Relaxed crystal structures

InAl2As3 (Cmc21), relaxed in r2SCAN:
{"group": "Cmc2_1", "cell": {"a": 12.299, "b": 7.105, "c": 6.74}, "sites": [["In", "4a", 0, 0.3277, 0], ["Al", "8b", 0.3307, 0.3357, -0.001], ["As", "4a", 0, 0.3153, 0.3915], ["As", "8b", 0.3238, 0.3429, 0.3652]]}

InAl3As4 (Pmn21), relaxed in r2SCAN:
{"group": "Pmn2_1", "cell": {"a": 8.155, "b": 7.054, "c": 6.708}, "sites": [["In", "2a", 0, 0.8345, 0], ["Al", "2a", 0, 0.172, 0.4988], ["Al", "4b", 0.2507, 0.3352, -0.0019], ["As", "2a", 0, 0.8378, 0.394], ["As", "2a", 0, 0.1858, 0.8663], ["As", "4b", 0.238, 0.3407, 0.3655]]}

MgAl2As2Te (Cmc21), relaxed in r2SCAN:
{"group": "Cmc2_1", "cell": {"a": 12.702, "b": 7.261, "c": 6.789}, "sites": [["Mg", "4a", 0, 0.3056, 0], ["Al", "8b", 0.3173, 0.3478, 0.0329], ["Te", "4a", 0, 0.3106, 0.4168], ["As", "8b", 0.3225, 0.3424, 0.3941]]}

MgIn2Al6As8Te (Cmc21), relaxed in r2SCAN:
{"group": "Cmc2_1", "cell": {"a": 12.434, "b": 21.447, "c": 6.756}, "sites": [["Mg", "4a", 0, 0.4349, -0.03], ["In", "4a", 0, 0.1102, 0.0012], ["In", "4a", 0, 0.7755, 0.0022], ["Al", "8b", 0.3174, 0.1158, 0.008], ["Al", "8b", 0.3322, 0.4444, -0.0005], ["Al", "8b", 0.3296, 0.7796, -0.0028], ["Te", "4a", 0, 0.4376, 0.3854], ["As", "4a", 0, 0.1057, 0.3929], ["As", "4a", 0, 0.7705, 0.394], ["As", "8b", 0.3203, 0.1143, 0.368], ["As", "8b", 0.3267, 0.4481, 0.366], ["As", "8b", 0.3232, 0.7799, 0.3644]]}

ZnAl2As2Te (Cmc21), relaxed in r2SCAN:
{"group": "Cmc2_1", "cell": {"a": 12.344, "b": 7.125, "c": 6.739}, "sites": [["Zn", "4a", 0, 0.3014, 0], ["Al", "8b", 0.3209, 0.3448, 0.0278], ["Te", "4a", 0, 0.3294, 0.398], ["As", "8b", 0.3296, 0.3375, 0.3921]]}

ZnAl4As4Te (Cmc21), relaxed in r2SCAN:
{"group": "Cmc2_1", "cell": {"a": 20.384, "b": 7.037, "c": 6.676}, "sites": [["Zn", "4a", 0, 0.3015, 0], ["Al", "8b", 0.3912, 0.3453, 0.0283], ["Al", "8b", 0.2008, 0.3333, 0.0212], ["Te", "4a", 0, 0.3278, 0.3989], ["As", "8b", 0.3961, 0.3333, 0.3942], ["As", "8b", 0.2016, 0.3367, 0.3938]]}

Zn2InAl6As7Te2 (Cmc21), relaxed in r2SCAN:
{"group": "Cmc2_1", "cell": {"a": 36.972, "b": 7.114, "c": 6.743}, "sites": [["In", "4a", 0, 0.3292, 0.0253], ["Zn", "8b", 0.334, 0.301, 0], ["Al", "8b", 0.1076, 0.345, 0.0287], ["Al", "8b", 0.2266, 0.3452, 0.0285], ["Al", "8b", 0.4433, 0.3355, 0.0234], ["As", "4a", 0, 0.314, 0.4166], ["Te", "8b", 0.333, 0.3298, 0.398], ["As", "8b", 0.109, 0.3373, 0.3926], ["As", "8b", 0.2231, 0.337, 0.3926], ["As", "8b", 0.4417, 0.3427, 0.39]]}

ZnInAl4As5Te (Pmc21), relaxed in r2SCAN:
{"group": "Pmc2_1", "cell": {"a": 12.318, "b": 7.116, "c": 6.741}, "sites": [["In", "2a", 0, 0.3291, 0.025], ["Zn", "2b", 0.5, 0.7998, -0.0006], ["Al", "4c", 0.3224, 0.3451, 0.0283], ["Al", "4c", 0.1705, 0.8353, 0.0229], ["As", "2a", 0, 0.3141, 0.4164], ["Te", "2b", 0.5, 0.8306, 0.3972], ["As", "4c", 0.3279, 0.3372, 0.3923], ["As", "4c", 0.1746, 0.8428, 0.3896]]}

ZnInAl4As5Te (Pc), relaxed in r2SCAN:
{"group": "Pc", "cell": {"a": 7.125, "b": 12.362, "c": 7.104, "beta": 109.34}, "sites": [["In", "2a", 0, 0.0854, 0], ["Zn", "2a", 0.5157, 0.6003, 0.0229], ["Al", "2a", 0.9755, 0.4197, 0.9944], ["Al", "2a", 0.0001, 0.7454, 0.0046], ["Al", "2a", 0.4983, 0.9148, 0.0026], ["Al", "2a", 0.5026, 0.239, 0.9928], ["Te", "2a", 0.3718, 0.4155, 0.1259], ["As", "2a", 0.3918, 0.0803, 0.1342], ["As", "2a", 0.3679, 0.7562, 0.1272], ["As", "2a", 0.8759, 0.5842, 0.1297], ["As", "2a", 0.8625, 0.9072, 0.1103], ["As", "2a", 0.8672, 0.2589, 0.1338]]}

ZnInAl4As5Te (Pmn21), relaxed in r2SCAN:
{"group": "Pmn2_1", "cell": {"a": 4.1, "b": 24.755, "c": 5.812}, "sites": [["Zn", "2a", 0, 0.0517, 0.985], ["Al", "2a", 0, 0.8671, 0.015], ["Al", "2a", 0, 0.2106, 0.0053], ["In", "2a", 0, 0.7047, 1.0051], ["Al", "2a", 0, 0.3797, 0.0046], ["Al", "2a", 0, 0.539, 0.0027], ["Te", "2a", 0, 0.9569, 0.7639], ["As", "2a", 0, 0.1318, 0.7477], ["As", "2a", 0, 0.7918, 0.7425], ["As", "2a", 0, 0.2951, 0.7844], ["As", "2a", 0, 0.6176, 0.7437], ["As", "2a", 0, 0.4591, 0.7465]]}
